Relaxed surfaces of LiNi5Sn3 (P6322)

Miller indices refer to the conventional cell with roughly a = 7.4 Å, c = 5.3 Å. A slab's termination, or an adsorbate's site, needn't be the most stable one. Unless it was free, the lattice is the bulk crystal's, which may come from another functional.

A (10-10) slab with H added as an adsorbate (HLi4Ni20Sn12), relaxed in RPBE with the first 24 atoms held:
37
Lattice="5.3779 0 0 0 7.5765 0 0 0 25.2199" pbc="T T F"
Sn 2.168 2.421 5.609
Sn 0.521 5.155 5.609
Li 4.033 0 5.676
Ni 1.344 0 6.223
Ni 4.845 2.834 6.153
Ni 3.222 4.743 6.153
Ni 2.757 1.435 7.951
Ni 5.31 6.141 7.951
Sn 5.375 1.218 8.061
Ni 1.344 3.788 8.065
Sn 2.692 6.359 8.061
Ni 4.033 3.788 8.326
Sn 2.664 2.53 10.248
Sn 0.025 5.047 10.248
Li 1.344 0 10.271
Ni 4.033 0 10.273
Ni 0.007 2.491 10.262
Ni 2.682 5.085 10.262
Ni 1.344 3.788 12.447
Li 4.033 3.788 12.449
Ni 2.696 1.297 12.458
Sn 5.353 1.258 12.472
Sn 2.714 6.318 12.472
Ni 5.371 6.279 12.458
Ni 1.292 7.444 14.436
Sn 0.162 4.939 14.584
Ni 2.804 5.042 14.616
Ni 4.024 7.541 14.652
Sn 2.778 2.471 14.764
Ni 0.133 2.259 14.872
Ni 1.742 0.97 16.585
Ni 4.198 4.046 16.579
Ni 0.129 6.411 16.726
Sn 2.802 6.277 16.885
Li 1.363 3.695 17.11
Sn 4.573 1.388 17.189
H 5.232 4.95 17.526

A (10-10) slab with OH added as an adsorbate (HLi4Ni20OSn12), relaxed in RPBE with the first 24 atoms held:
38
Lattice="5.3779 0 0 0 7.5765 0 0 0 25.2199" pbc="T T F"
Sn 2.168 2.421 5.609
Sn 0.521 5.155 5.609
Li 4.033 0 5.676
Ni 1.344 0 6.223
Ni 4.845 2.834 6.153
Ni 3.222 4.743 6.153
Ni 2.757 1.435 7.951
Ni 5.31 6.141 7.951
Sn 5.375 1.218 8.061
Ni 1.344 3.788 8.065
Sn 2.692 6.359 8.061
Ni 4.033 3.788 8.326
Sn 2.664 2.53 10.248
Sn 0.025 5.047 10.248
Li 1.344 0 10.271
Ni 4.033 0 10.273
Ni 0.007 2.491 10.262
Ni 2.682 5.085 10.262
Ni 1.344 3.788 12.447
Li 4.033 3.788 12.449
Ni 2.696 1.297 12.458
Sn 5.353 1.258 12.472
Sn 2.714 6.318 12.472
Ni 5.371 6.279 12.458
Ni 1.291 7.442 14.464
Sn 0.16 4.92 14.581
Ni 2.815 4.991 14.585
Ni 4.05 7.545 14.601
Sn 2.733 2.446 14.772
Ni 0.083 2.26 14.903
Ni 1.65 1.034 16.63
Ni 4.114 4.069 16.585
Sn 2.749 6.353 16.739
Ni 0.083 6.474 16.677
Sn 4.477 1.389 17.218
Li 1.362 3.653 17.311
O 0.055 4.795 17.99
H 4.991 5 18.826

A (10-10) slab with OH added as an adsorbate (HLi4Ni20OSn12), relaxed in RPBE with the first 24 atoms held:
38
Lattice="5.3779 0 0 0 7.5765 0 0 0 25.2199" pbc="T T F"
Sn 2.168 2.421 5.609
Sn 0.521 5.155 5.609
Li 4.033 0 5.676
Ni 1.344 0 6.223
Ni 4.845 2.834 6.153
Ni 3.222 4.743 6.153
Ni 2.757 1.435 7.951
Ni 5.31 6.141 7.951
Sn 5.375 1.218 8.061
Ni 1.344 3.788 8.065
Sn 2.692 6.359 8.061
Ni 4.033 3.788 8.326
Sn 2.664 2.53 10.248
Sn 0.025 5.047 10.248
Li 1.344 0 10.271
Ni 4.033 0 10.273
Ni 0.007 2.491 10.262
Ni 2.682 5.085 10.262
Ni 1.344 3.788 12.447
Li 4.033 3.788 12.449
Ni 2.696 1.297 12.458
Sn 5.353 1.258 12.472
Sn 2.714 6.318 12.472
Ni 5.371 6.279 12.458
Ni 1.299 7.483 14.415
Ni 4.006 0.006 14.549
Sn 0.212 4.92 14.606
Ni 2.893 5.032 14.625
Sn 2.726 2.496 14.762
Ni 0.079 2.275 14.896
Ni 0.081 6.647 16.506
Ni 1.682 1.048 16.607
Ni 4.207 4.162 16.675
Sn 2.749 6.343 16.815
Sn 4.439 1.411 17.186
Li 1.447 3.641 17.448
O 5.27 4.058 18.316
H 5.054 4.797 18.904
